Relaxed point defects in Y2Hf2O7 (Fd-3m)

Each is one defect in a periodic cell, named by the atoms that it adds and removes. Nearby atoms may have rearranged, and its site needn't be the most stable one. Unless it was free, the lattice is the bulk crystal's, which may come from another functional.

O in place of one Hf atom (Hf15O57Y16, charge +5, atomic moments summing to 0.9 μB), loosely relaxed in r2SCAN:
88
Lattice="0 10.4574 0 -10.4574 0 0 0 0 10.4574" pbc="T T T"
Y -5.227 5.194 0.019
Hf -5.236 10.39 0.032
Hf -10.45 5.213 0.067
Y -2.567 7.91 0.111
O -1.325 3.904 0.89
O -6.568 9.145 0.939
O -9.164 1.258 1.295
O -6.117 1.289 1.327
O -1.73 1.306 1.307
O -6.905 6.535 1.302
O -3.895 6.541 1.306
O -0.904 6.52 1.336
O -9.187 8.696 1.29
O -3.933 9.531 1.341
O -3.893 3.551 1.419
O -9.186 4.255 1.401
O -6.508 3.934 1.736
O -1.325 9.146 1.688
Y -0.135 2.503 2.484
Y -2.437 5.232 2.478
Y -5.239 7.981 2.503
Hf -5.287 2.544 2.584
Hf -7.869 5.197 2.562
Hf -0.026 7.847 2.64
Y -7.843 10.433 2.591
Hf -2.628 10.442 2.627
O -3.865 1.377 3.541
O -9.177 6.527 3.514
O -1.267 0.86 3.906
O -1.216 3.883 3.883
O -6.507 6.44 3.923
O -1.493 6.941 3.874
O -3.521 9.141 3.947
O -9.515 9.172 3.904
O -6.534 9.217 3.913
O -6.507 1.676 3.955
O -8.386 4.118 4.145
O -9.161 1.388 4.326
O -4.297 3.9 4.279
O -4.318 6.649 4.478
O -5.557 6.045 4.93
Y -5.177 0.001 5.234
Y -2.358 2.395 5.213
Hf -7.84 2.539 5.211
Y -10.321 5.184 5.199
Y -7.937 8.019 5.242
Hf -10.413 10.448 5.219
Hf -2.594 7.9 5.325
O -4.514 4.007 5.627
O -5.754 3.708 6.055
O -1.267 9.132 6.124
O -6.07 6.592 6.152
O -0.848 1.274 6.537
O -9.14 9.561 6.534
O -3.858 1.347 6.575
O -6.901 1.404 6.64
O -9.038 3.562 6.609
O -1.728 6.522 6.558
O -9.14 6.57 6.564
O -3.894 8.848 6.59
O -1.436 3.853 6.878
O -6.551 9.135 6.911
Hf 0 2.614 7.849
Y -10.448 7.898 7.829
Y -2.563 0.036 7.876
Hf -2.505 5.271 7.946
Hf -5.184 7.889 7.854
Hf -7.845 10.451 7.858
Y -5.246 2.365 8.085
Y -8.04 5.255 8.058
O -4.053 6.375 8.533
O -9.152 1.319 8.747
O -3.572 3.83 9.032
O -6.638 6.937 8.981
O -1.323 1.74 9.143
O -8.77 9.148 9.147
O -6.549 0.847 9.213
O -9.585 3.916 9.199
O -6.586 3.883 9.164
O -1.345 6.116 9.23
O -4.339 9.031 9.231
O -1.313 9.137 9.153
O -3.916 1.221 9.594
O -9.186 6.519 9.592
Y -7.906 2.548 10.432
Hf -7.853 7.839 10.446
Y -10.417 10.386 10.443
Hf -2.642 2.598 10.451

O in place of one Hf atom (Hf15O57Y16, charge -1, atomic moments summing to 0.9 μB), loosely relaxed in r2SCAN:
88
Lattice="0 10.4574 0 -10.4574 0 0 0 0 10.4574" pbc="T T T"
Hf -10.4 5.152 0.018
Hf -7.799 7.809 0.021
Y -2.482 7.719 0.052
Y -5.277 5.152 0.233
O -6.536 9.205 0.899
O -1.236 3.822 0.961
O -1.88 1.171 1.112
O -3.872 9.465 1.088
O -9.237 1.218 1.259
O -6.179 1.414 1.284
O -3.928 3.513 1.251
O -3.852 6.499 1.346
O -0.836 6.458 1.335
O -9.04 4.306 1.354
O -6.878 6.567 1.403
O -9.02 8.532 1.465
O -1.204 9.086 1.599
O -6.328 4.079 2.044
Y -5.166 8.042 2.429
Y -7.98 10.291 2.546
Hf -2.585 10.368 2.537
Y -2.537 5.011 2.593
Hf -7.836 5.21 2.643
Hf -5.098 2.579 2.715
Hf -0.009 7.775 2.672
Y -10.279 2.608 2.751
O -4.12 0.896 3.374
O -3.322 8.779 3.597
O -9.054 6.567 3.656
O -1.264 0.896 3.753
O -3.806 3.656 3.811
O -1.357 6.792 3.944
O -9.618 9.168 3.916
O -6.566 9.191 3.896
O -1.113 3.906 3.976
O -8.686 3.952 3.973
O -6.367 6.355 3.981
O -6.391 1.92 4.1
O -9.092 1.328 4.27
O -4.169 6.425 4.261
O -5.305 5.804 4.713
Hf -0.008 0.081 5.177
Hf -2.59 7.884 5.24
Y -5.456 0.142 5.263
Hf -7.756 2.721 5.345
Y -10.424 5.266 5.297
Y -2.576 2.784 5.377
Y -7.872 7.892 5.359
O -1.531 9.356 5.945
O -4.073 8.708 6.346
O -7.199 1.135 6.447
O -0.84 1.435 6.427
O -3.984 1.326 6.509
O -9.18 3.614 6.542
O -6.58 3.793 6.524
O -3.792 4.205 6.616
O -9.169 6.546 6.63
O -6.415 6.588 6.606
O -1.638 6.655 6.578
O -9.333 9.473 6.584
O -6.658 9.129 6.928
O -1.239 4.046 6.972
Hf -0.002 2.66 7.805
Y -5.071 2.879 7.832
Y -7.729 5.186 7.822
Hf -2.649 5.307 7.803
Hf -5.293 7.802 7.781
Y -2.835 10.363 7.765
Hf -7.96 10.383 7.862
Y -10.403 7.746 8.002
O -3.756 6.791 8.648
O -9.266 1.252 8.749
O -4.573 9.381 8.891
O -1.385 1.749 9.045
O -1.409 9.139 9.076
O -6.703 0.848 9.18
O -9.518 3.827 9.215
O -3.525 4.104 9.224
O -1.239 6.08 9.199
O -8.835 9.081 9.221
O -6.516 3.902 9.337
O -6.423 6.906 9.252
O -4.011 1.438 9.509
O -9.095 6.48 9.617
Y -0.22 0.128 10.34
Y -7.874 2.436 10.341
Hf -5.256 0.097 10.414
Hf -2.637 2.655 10.405

Y in place of one O atom (Hf16O55Y17, charge +1), loosely relaxed in r2SCAN:
88
Lattice="0 10.4574 0 -10.4574 0 0 0 0 10.4574" pbc="T T T"
Y -2.554 8.05 0.161
O -1.383 3.96 0.831
O -1.53 1.391 1.233
O -3.93 3.805 1.241
O -9.247 4.305 1.188
O -6.405 9.354 1.185
O -3.666 9.82 1.172
O -9.088 1.295 1.324
O -6.944 6.483 1.295
O -0.979 6.525 1.313
O -3.972 6.648 1.282
O -6.623 3.751 1.471
O -8.908 8.54 1.582
O -1.094 9.175 1.678
Y -0.023 2.765 2.432
Hf -7.928 5.063 2.527
Y -2.56 5.245 2.454
Hf -2.223 0.101 2.604
Hf -5.142 2.931 2.564
Hf -10.411 7.701 2.63
Y -5.499 7.344 2.726
Y -5.141 10.406 2.686
Y -8.242 10.258 2.777
O -3.619 1.557 3.184
O -9.195 6.313 3.576
O -8.583 3.51 3.652
O -6.416 5.581 3.748
O -6.305 1.578 3.78
O -1.253 4 3.848
O -0.977 1.001 3.886
O -4.127 4.019 3.941
O -1.413 6.995 3.915
O -3.458 9.417 3.896
O -6.572 9.043 3.968
O -9.7 8.994 4.082
O -4.136 6.723 4.383
O -8.805 0.908 4.677
Y -2.61 2.664 5.146
Hf -7.747 2.514 5.201
Hf -2.735 7.955 5.213
Hf -5.182 5.234 5.326
Y -0.287 5.415 5.299
Hf -10.436 10.417 5.422
Y -8.02 7.933 5.451
Y -5.396 10.333 5.617
O -6.492 3.867 6.118
O -1.396 9.162 6.18
O -3.9 1.294 6.401
O -9.099 3.44 6.399
O -1.995 6.5 6.416
O -6.307 6.552 6.442
O -3.906 4.196 6.525
O -0.956 1.323 6.557
O -9.3 6.542 6.63
O -4.069 8.806 6.562
O -6.801 1.267 6.674
O -9.216 9.473 6.773
O -1.281 4.007 6.871
O -6.7 9.093 6.859
Y -7.804 5.136 7.642
Y -5.169 2.639 7.796
Hf -10.454 2.691 7.761
Hf -2.68 5.244 7.845
Y -2.606 10.44 7.758
Hf -5.412 7.903 7.996
Y -10.374 7.917 8.114
Hf -7.736 10.403 8.101
O -4.174 6.371 8.567
O -9.155 1.386 8.716
O -6.543 3.941 9.022
O -9.538 4.076 9.005
O -1.301 1.891 9.15
O -3.552 3.879 9.132
O -1.377 6.226 9.09
O -6.701 6.762 9.116
O -4.073 8.97 9.172
O -1.299 9.282 9.179
O -3.901 1.232 9.271
O -6.594 1.151 9.363
O -8.909 9.294 9.385
O -9.275 6.766 9.778
Hf -5.208 10.365 10.146
Y -0.031 0.275 10.295
Y -7.931 2.735 10.314
Y -5.253 5.26 10.294
Hf -0.062 5.3 10.353
Hf -7.704 7.993 10.446
Hf -2.756 2.567 10.452

Y in place of one O atom (Hf16O55Y17, charge +3), loosely relaxed in r2SCAN:
88
Lattice="0 10.4574 0 -10.4574 0 0 0 0 10.4574" pbc="T T T"
Hf -2.705 2.607 0.007
Hf -7.795 7.896 0.045
Y -2.639 7.998 0.047
O -1.341 3.952 0.806
O -6.393 9.367 1.071
O -3.67 9.845 1.142
O -1.516 1.383 1.231
O -9.221 4.322 1.193
O -9.09 1.291 1.323
O -3.905 3.787 1.285
O -6.915 6.476 1.316
O -0.957 6.515 1.297
O -3.947 6.633 1.312
O -6.623 3.753 1.536
O -8.93 8.52 1.582
O -1.091 9.161 1.623
Y -0.019 2.746 2.433
Hf -7.922 5.097 2.537
Y -2.539 5.265 2.493
Hf -2.239 0.062 2.55
Hf -5.147 2.863 2.55
Hf 0 7.703 2.63
Y -5.142 10.364 2.707
Y -5.427 7.33 2.762
Y -8.244 10.296 2.775
O -3.67 1.471 3.226
O -9.14 6.409 3.609
O -6.393 1.54 3.704
O -8.696 3.653 3.717
O -1.302 3.94 3.836
O -6.495 5.732 3.824
O -3.444 9.274 3.798
O -1.092 0.99 3.91
O -1.372 6.891 3.912
O -4.244 3.918 4
O -9.723 9.03 4.04
O -6.559 9.049 4.019
O -4.038 6.594 4.375
O -8.931 1.03 4.553
Y -2.636 2.564 5.07
Hf -7.796 2.568 5.174
Hf -2.67 7.902 5.169
Hf -5.224 5.193 5.316
Y -0.161 5.23 5.264
Y -8.061 7.796 5.277
Hf -0.001 10.44 5.366
Y -5.427 10.308 5.739
O -6.558 3.898 6.158
O -1.373 9.158 6.181
O -3.947 1.3 6.438
O -9.185 3.439 6.374
O -6.267 6.607 6.463
O -1.808 6.567 6.503
O -4.039 8.694 6.475
O -6.915 1.297 6.593
O -0.959 1.315 6.556
O -3.961 4.296 6.599
O -9.271 6.502 6.57
O -9.141 9.464 6.661
O -1.325 3.981 6.857
O -6.496 9.245 7.335
Y -2.539 0.12 7.807
Y -5.197 2.707 7.809
Hf -0.04 2.708 7.769
Hf -2.631 5.229 7.842
Y -7.844 5.264 7.808
Y -0.163 7.806 7.84
Hf -5.225 7.755 7.876
Hf -7.921 0.076 7.972
O -9.221 1.419 8.751
O -3.959 6.475 8.776
O -9.542 4.062 9.008
O -1.341 1.805 9.119
O -6.548 3.984 9.086
O -1.325 6.213 9.089
O -1.302 9.233 9.131
O -3.524 3.919 9.153
O -6.557 6.912 9.171
O -4.245 9.072 9.152
O -6.622 1.078 9.314
O -3.904 1.328 9.285
O -8.694 9.354 9.417
O -9.185 6.697 9.63
Hf -5.148 0.063 10.208
Y -0.018 0.18 10.326
Y -7.95 2.731 10.34
Y -5.198 5.262 10.364
Hf -0.04 5.301 10.362

Y in place of one O atom (Hf16O55Y17, charge +5), loosely relaxed in r2SCAN:
88
Lattice="0 10.4574 0 -10.4574 0 0 0 0 10.4574" pbc="T T T"
Y -10.322 0.075 0.004
Hf -0.064 5.241 -0.001
Hf -7.824 7.922 0.036
Y -2.601 7.935 0.039
Hf -2.775 2.575 0.256
O -6.539 9.508 0.744
O -1.361 3.904 0.951
O -3.876 9.688 0.963
O -1.395 1.301 1.278
O -8.998 1.36 1.334
O -9.223 4.284 1.28
O -6.642 3.746 1.389
O -3.95 4.022 1.364
O -0.934 6.475 1.382
O -6.947 6.615 1.423
O -3.94 6.709 1.368
O -9.147 8.81 1.411
O -1.35 9.055 1.792
O -3.984 1.589 2.007
Y -5.408 10.382 2.42
Hf -2.45 0.07 2.456
Y -10.43 2.712 2.523
Hf -7.877 5.095 2.501
Y -2.489 5.3 2.604
Hf -10.455 7.741 2.622
Hf -5.192 3.142 2.669
Y -8.34 10.373 2.825
Y -5.34 7.297 2.865
O -6.096 5.123 3.53
O -6.4 1.63 3.56
O -8.948 6.559 3.554
O -3.856 9.59 3.752
O -8.748 3.886 3.887
O -1.227 3.925 3.931
O -6.672 9.068 3.885
O -1.522 0.9 4.04
O -1.246 6.913 4.014
O -9.757 9.105 4.019
O -4.027 3.667 4.167
O -9.239 1.276 4.338
O -3.918 6.462 4.302
Hf -7.837 2.564 5.176
Y -10.401 5.139 5.234
Hf -0.128 0.016 5.33
Hf -5.106 5.069 5.337
Hf -2.615 7.82 5.274
Y -8.174 7.903 5.25
Y -2.447 2.685 5.412
Y -5.261 10.314 5.619
O -6.485 3.797 6.126
O -4.298 8.47 6.19
O -1.468 9.224 6.207
O -7.049 1.066 6.335
O -6.264 6.536 6.346
O -3.88 1.255 6.542
O -9.086 3.44 6.497
O -0.847 1.356 6.638
O -9.255 6.53 6.598
O -2.032 6.576 6.608
O -9.098 9.538 6.56
O -3.898 4.238 6.682
O -1.236 4.019 6.915
Y -7.788 5.149 7.673
Hf -5.207 7.659 7.811
Hf -7.897 0.116 7.944
Hf -0.017 2.712 7.921
O -6.173 9.469 7.898
Y -2.389 0.179 7.972
Y -5.092 2.686 7.964
Hf -2.606 5.192 7.969
Y -10.388 7.838 8.084
O -9.205 1.369 8.83
O -4.028 6.396 8.804
O -3.886 8.975 8.863
O -6.506 4.036 9.045
O -9.487 4.072 9.084
O -6.604 6.965 9.141
O -6.568 1.207 9.237
O -1.387 1.929 9.2
O -1.316 6.201 9.171
O -8.765 9.205 9.192
O -1.174 9.248 9.246
O -3.539 3.848 9.263
O -3.913 1.251 9.454
O -9.261 6.698 9.82
Hf -5.168 10.207 9.767
Y -7.949 2.771 10.293
Y -5.222 5.302 10.4

Y in place of one O atom (Hf16O55Y17, charge +2, atomic moments summing to 0.6 μB), loosely relaxed in r2SCAN:
88
Lattice="0 10.4574 0 -10.4574 0 0 0 0 10.4574" pbc="T T T"
Hf -2.723 2.577 0.041
Y -2.538 8.044 0.188
O -1.373 3.951 0.882
O -1.489 1.354 1.232
O -9.242 4.303 1.201
O -6.455 9.367 1.153
O -3.74 9.786 1.183
O -9.065 1.292 1.317
O -3.964 3.829 1.259
O -6.953 6.508 1.332
O -0.947 6.515 1.327
O -3.951 6.645 1.293
O -6.631 3.712 1.387
O -8.979 8.557 1.536
O -1.17 9.142 1.762
Y -10.451 2.739 2.471
Hf -7.91 5.031 2.502
Y -2.502 5.224 2.473
Hf -2.299 0.119 2.591
Hf -10.411 7.692 2.648
Y -5.237 0.026 2.66
Hf -5.158 3.153 2.709
Y -5.458 7.337 2.701
O -3.732 1.624 2.844
Y -8.299 10.23 2.755
O -6.135 5.139 3.532
O -9.062 6.376 3.606
O -8.587 3.54 3.665
O -6.279 1.671 3.79
O -1.132 1.025 3.948
O -1.166 4.001 3.874
O -1.42 6.969 3.923
O -6.591 9.074 3.935
O -3.571 9.495 3.926
O -3.91 4.021 4.022
O -9.73 9.017 4.077
O -4.204 6.766 4.415
O -8.885 0.971 4.597
Hf -7.76 2.522 5.204
Hf -2.748 7.956 5.21
Y -2.486 2.696 5.269
Hf -5.142 5.192 5.343
Y -0.26 5.421 5.322
Y -8.055 7.965 5.444
Hf -0.011 10.441 5.417
Y -5.37 10.313 5.607
O -6.48 3.858 6.108
O -1.419 9.174 6.167
O -3.884 1.289 6.41
O -9.101 3.474 6.401
O -6.34 6.537 6.354
O -2.018 6.506 6.42
O -0.947 1.326 6.606
O -3.913 4.179 6.573
O -9.305 6.568 6.646
O -4.064 8.802 6.576
O -6.817 1.256 6.652
O -6.703 9.083 6.843
O -9.228 9.508 6.752
O -1.285 4.003 6.861
Y -7.793 5.145 7.625
Y -5.163 2.616 7.812
Hf -10.432 2.704 7.783
Y -2.624 10.408 7.771
Hf -2.683 5.248 7.867
Hf -5.423 7.884 7.971
Y -10.375 7.925 8.121
Hf -7.734 10.405 8.075
O -4.213 6.335 8.526
O -9.148 1.384 8.701
O -6.533 3.932 8.995
O -9.52 4.082 9.017
O -1.391 6.231 9.116
O -6.718 6.756 9.102
O -1.275 1.962 9.191
O -3.526 3.875 9.165
O -4.061 8.925 9.157
O -1.294 9.294 9.2
O -6.585 1.123 9.373
O -3.896 1.218 9.361
O -8.894 9.285 9.356
O -9.286 6.76 9.778
Hf -5.226 10.276 10.115
Y -0.009 0.283 10.286
Y -7.935 2.741 10.289
Y -5.247 5.227 10.285
Hf -0.059 5.295 10.36
Hf -7.728 7.975 10.44

Y in place of one O atom (Hf16O55Y17, charge +4, atomic moments summing to 0.6 μB), loosely relaxed in r2SCAN:
88
Lattice="0 10.4574 0 -10.4574 0 0 0 0 10.4574" pbc="T T T"
Hf -7.81 7.885 0.033
Y -2.589 7.956 0.034
O -1.34 3.967 0.812
O -6.383 9.361 1.07
O -3.697 9.942 1.119
O -1.495 1.386 1.228
O -9.223 4.311 1.181
O -9.079 1.286 1.326
O -3.923 3.72 1.276
O -6.923 6.471 1.313
O -0.958 6.518 1.288
O -3.941 6.629 1.318
O -6.624 3.718 1.533
O -8.932 8.517 1.581
O -1.125 9.146 1.623
Y -0.004 2.742 2.441
Hf -2.24 0.071 2.542
Hf -7.919 5.076 2.52
Y -2.525 5.253 2.482
Hf -5.139 2.915 2.646
Hf 0 7.701 2.625
Y -5.176 10.34 2.731
Y -5.436 7.314 2.764
Y -8.264 10.296 2.775
O -3.696 1.495 3.13
O -9.122 6.412 3.603
O -6.384 1.543 3.71
O -8.695 3.643 3.709
O -1.293 3.934 3.833
O -6.427 5.612 3.762
O -3.463 9.291 3.781
O -1.125 0.991 3.924
O -1.38 6.881 3.901
O -4.194 3.942 4.023
O -9.748 9.035 4.035
O -6.566 9.037 4.034
O -4.06 6.619 4.395
O -8.932 1.031 4.556
Y -2.589 2.577 5.112
Hf -7.81 2.579 5.186
Hf -2.674 7.906 5.164
Hf -5.229 5.212 5.337
Y -0.172 5.245 5.256
Y -8.107 7.799 5.273
Hf -0.001 10.445 5.369
Y -5.436 10.306 5.758
O -6.558 3.905 6.16
O -1.38 9.17 6.189
O -3.941 1.295 6.442
O -9.189 3.452 6.375
O -6.298 6.634 6.437
O -1.806 6.572 6.497
O -4.06 8.674 6.451
O -6.923 1.3 6.601
O -0.959 1.325 6.551
O -3.973 4.305 6.61
O -9.285 6.501 6.568
O -9.122 9.468 6.658
O -1.337 3.974 6.839
O -6.428 9.308 7.457
Y -2.525 0.132 7.818
Y -5.201 2.71 7.81
Hf -0.035 2.716 7.761
Hf -2.632 5.234 7.836
Y -7.86 5.264 7.807
Y -0.172 7.814 7.825
Hf -5.229 7.733 7.859
Hf -7.92 0.093 7.995
O -9.224 1.432 8.76
O -3.971 6.462 8.768
O -9.552 4.07 9
O -1.34 1.8 9.104
O -6.545 3.99 9.081
O -1.336 6.23 9.096
O -4.195 9.048 9.127
O -1.293 9.236 9.135
O -3.504 3.921 9.15
O -6.558 6.91 9.166
O -6.624 1.079 9.353
O -3.923 1.337 9.352
O -8.695 9.362 9.428
O -9.189 6.694 9.618
Hf -5.139 10.425 10.156
Y -0.005 0.172 10.328
Y -7.95 2.738 10.332
Y -5.2 5.26 10.361
Hf -0.034 5.308 10.354
Hf -2.665 2.62 10.451

Y in place of one Hf atom (Hf15O56Y17, charge -1), loosely relaxed in r2SCAN:
88
Lattice="0 10.4574 0 -10.4574 0 0 0 0 10.4574" pbc="T T T"
Y -0.002 0.001 0
Hf -7.845 7.844 -0.001
Y -2.608 7.854 0.005
O -1.293 3.908 0.901
O -6.552 9.167 0.903
O -9.152 1.308 1.304
O -6.12 1.314 1.314
O -1.688 1.311 1.308
O -3.928 3.525 1.274
O -9.144 4.333 1.317
O -6.94 6.527 1.273
O -3.915 6.541 1.26
O -0.906 6.55 1.289
O -9.147 8.773 1.31
O -3.907 9.55 1.288
O -1.313 9.145 1.684
O -6.506 3.952 1.773
Hf -2.614 0.001 2.611
Hf -5.198 2.62 2.616
Y 0.001 2.612 2.611
Y -2.642 5.219 2.632
Hf -7.837 5.259 2.62
Y -5.224 7.822 2.637
Hf -0.001 7.844 2.611
Y -7.851 10.449 2.603
O -3.925 1.281 3.521
O -9.18 6.532 3.522
O -1.291 0.905 3.905
O -4.131 3.871 3.866
O -1.269 3.914 3.918
O -6.587 6.326 3.869
O -1.274 6.938 3.928
O -9.55 9.167 3.905
O -6.539 9.194 3.914
O -3.528 9.181 3.924
O -6.502 1.773 3.951
O -8.693 3.955 3.953
O -3.87 6.588 4.123
O -9.141 1.317 4.327
Hf -10.456 0 5.226
Y -2.645 2.628 5.219
Y -5.224 5.23 5.227
Y -0.012 5.231 5.229
Y -7.823 7.819 5.218
Hf -2.622 7.838 5.193
Y -5.237 10.454 5.232
Hf -7.836 2.621 5.257
O -1.323 9.145 6.121
O -6.582 3.867 6.322
O -6.943 1.272 6.523
O -3.924 1.261 6.537
O -0.904 1.291 6.548
O -9.173 3.521 6.532
O -9.197 6.54 6.529
O -1.78 6.503 6.498
O -3.957 8.684 6.499
O -3.868 4.126 6.582
O -6.331 6.584 6.586
O -9.171 9.546 6.551
O -1.271 3.932 6.933
O -6.528 9.181 6.934
Y -2.606 0.007 7.841
Y -5.221 2.639 7.822
Hf 0.001 2.613 7.842
Y -7.831 5.225 7.81
Hf -2.621 5.195 7.832
Hf -5.262 7.835 7.833
Hf -7.846 10.456 7.842
Y -10.439 7.848 7.852
O -3.96 6.497 8.68
O -9.146 1.31 8.773
O -1.312 1.688 9.143
O -1.319 6.125 9.139
O -8.774 9.144 9.144
O -4.329 9.136 9.138
O -1.305 9.151 9.146
O -6.551 0.905 9.163
O -9.546 3.904 9.168
O -6.541 3.923 9.19
O -3.526 3.923 9.173
O -6.527 6.937 9.181
O -3.908 1.288 9.548
O -9.168 6.55 9.546
Y -7.851 2.605 10.445
Hf -2.615 2.612 10.455
Y -5.231 5.239 10.454
Hf -0.002 5.228 10.455
Hf -5.229 10.455 10.452

Hf in place of one O atom (Hf17O55Y16, charge +2), loosely relaxed in r2SCAN:
88
Lattice="0 10.4574 0 -10.4574 0 0 0 0 10.4574" pbc="T T T"
O -1.304 3.952 0.799
O -9.199 4.345 1.219
O -6.419 9.503 1.229
O -3.769 9.808 1.174
O -9.105 1.309 1.309
O -1.558 1.383 1.264
O -6.828 6.541 1.333
O -0.922 6.518 1.285
O -3.891 6.61 1.302
O -3.853 3.696 1.356
O -6.562 3.822 1.485
O -8.888 8.506 1.563
O -1.111 9.16 1.624
Y -2.464 5.276 2.433
Y -10.422 2.737 2.481
Hf -5.194 2.808 2.534
Hf -7.877 5.154 2.542
Hf -2.256 0.041 2.562
Hf -10.413 7.722 2.625
Hf -5.154 10.352 2.616
Y -5.346 7.361 2.799
Y -8.216 10.289 2.771
O -3.751 1.368 3.196
O -9.277 6.268 3.545
O -6.352 1.31 3.611
O -8.395 3.548 3.623
O -3.651 9.257 3.75
O -1.133 0.966 3.915
O -1.29 3.963 3.869
O -1.416 6.996 3.888
O -6.485 9.077 3.9
O -6.61 5.956 3.954
O -4.435 3.771 4.093
O -9.636 8.992 4.074
O -4.025 6.501 4.355
O -8.966 1.052 4.524
Y -2.621 2.594 5.152
Hf -2.751 7.903 5.197
Hf -7.836 2.545 5.254
Y -0.274 5.385 5.325
Y -7.902 7.79 5.338
Hf -5.269 5.189 5.359
Hf -10.445 10.406 5.39
Y -5.412 10.333 5.596
O -1.461 9.2 6.077
O -6.596 3.891 6.201
O -9.243 3.437 6.309
O -3.935 1.309 6.425
O -1.931 6.542 6.443
O -0.972 1.33 6.538
O -4.095 8.759 6.498
O -6.856 1.256 6.615
O -3.975 4.308 6.631
O -9.246 6.547 6.582
O -6.221 6.548 6.572
O -6.709 9.074 6.844
O -9.232 9.525 6.756
O -1.338 4.008 6.932
Y -2.592 0.031 7.766
Y -5.208 2.679 7.822
Hf -0.027 2.675 7.762
Y -7.794 5.273 7.816
Hf -2.679 5.3 7.874
Hf -5.369 7.939 8.014
Y -10.332 7.923 8.057
Hf -7.765 10.397 8.07
O -9.17 1.376 8.706
O -3.99 6.567 8.789
O -9.517 4.038 9.011
O -1.311 1.821 9.139
O -6.531 3.973 9.085
O -1.298 6.258 9.09
O -4.051 9.142 9.092
O -1.283 9.257 9.124
O -3.537 3.971 9.205
O -6.582 6.767 9.179
O -6.608 1.189 9.316
O -3.922 1.336 9.311
O -8.893 9.272 9.382
O -9.126 6.693 9.644
Hf -5.223 10.439 10.138
Y -0.041 0.23 10.303
Y -7.955 2.749 10.308
Hf -2.699 2.608 10.444
Hf -10.452 5.307 10.352
Y -5.211 5.271 10.372
Y -2.596 7.935 10.419
Hf -7.667 7.995 10.452

Hf in place of one O atom (Hf17O55Y16, charge +4), loosely relaxed in r2SCAN:
88
Lattice="0 10.4574 0 -10.4574 0 0 0 0 10.4574" pbc="T T T"
Hf -7.842 7.82 0.039
Y -2.628 7.977 0.032
O -1.332 3.97 0.801
O -1.52 1.39 1.22
O -9.215 4.361 1.178
O -3.664 9.852 1.217
O -9.092 1.292 1.318
O -3.897 3.736 1.273
O -6.859 6.415 1.292
O -0.984 6.549 1.284
O -3.942 6.632 1.286
O -6.288 9.457 1.302
O -6.617 3.723 1.519
O -1.01 9.192 1.61
O -8.807 8.406 1.688
Y -0.008 2.764 2.413
Hf -5.161 2.796 2.499
Y -2.54 5.291 2.46
Hf -2.162 0.063 2.557
Hf -7.907 5.079 2.553
Y -5.448 7.371 2.734
Hf -10.426 7.69 2.657
Hf -5.059 10.358 2.72
Y -8.175 10.287 2.781
O -3.662 1.409 3.216
O -9.305 6.215 3.539
O -6.284 1.325 3.623
O -8.526 3.489 3.622
O -1.32 3.959 3.823
O -3.523 9.312 3.786
O -0.997 1.004 3.878
O -6.646 5.947 3.927
O -1.425 6.956 3.898
O -4.371 3.859 3.988
O -6.425 9.092 3.991
O -9.652 8.964 4.107
O -4.062 6.576 4.339
O -8.793 0.912 4.683
Y -2.63 2.605 5.098
Hf -7.827 2.565 5.244
Y -0.229 5.321 5.243
Hf -2.735 7.914 5.164
Hf -5.266 5.19 5.28
Y -7.911 7.809 5.378
Hf -10.428 10.413 5.378
Y -5.419 10.34 5.701
O -1.421 9.177 6.126
O -6.574 3.897 6.159
O -9.21 3.465 6.332
O -3.925 1.329 6.442
O -0.969 1.332 6.522
O -9.26 6.535 6.54
O -6.245 6.55 6.516
O -1.834 6.591 6.483
O -4.056 8.734 6.515
O -3.979 4.32 6.56
O -6.84 1.315 6.657
O -1.351 3.993 6.838
O -9.281 9.498 6.833
O -6.657 9.128 7.089
Hf -0.055 2.721 7.743
Y -2.523 0.16 7.78
Y -5.201 2.713 7.798
Hf -2.667 5.239 7.823
Y -7.849 5.253 7.777
Y -0.237 7.812 7.765
Hf -5.271 7.78 7.887
Hf -7.9 0.062 7.987
O -9.212 1.426 8.695
O -3.996 6.486 8.732
O -9.562 4.079 8.992
O -1.324 1.817 9.1
O -3.53 3.924 9.133
O -6.558 3.99 9.074
O -1.366 6.22 9.083
O -1.323 9.245 9.118
O -6.594 6.904 9.162
O -4.396 9.061 9.233
O -6.614 1.085 9.345
O -3.889 1.323 9.338
O -9.243 6.754 9.613
O -8.518 9.448 9.57
Hf -5.163 0.11 10.283
Y -0.004 0.196 10.31
Y -7.975 2.753 10.317
Hf -2.681 2.629 10.439
Y -5.213 5.273 10.355
Hf -0.063 5.325 10.356
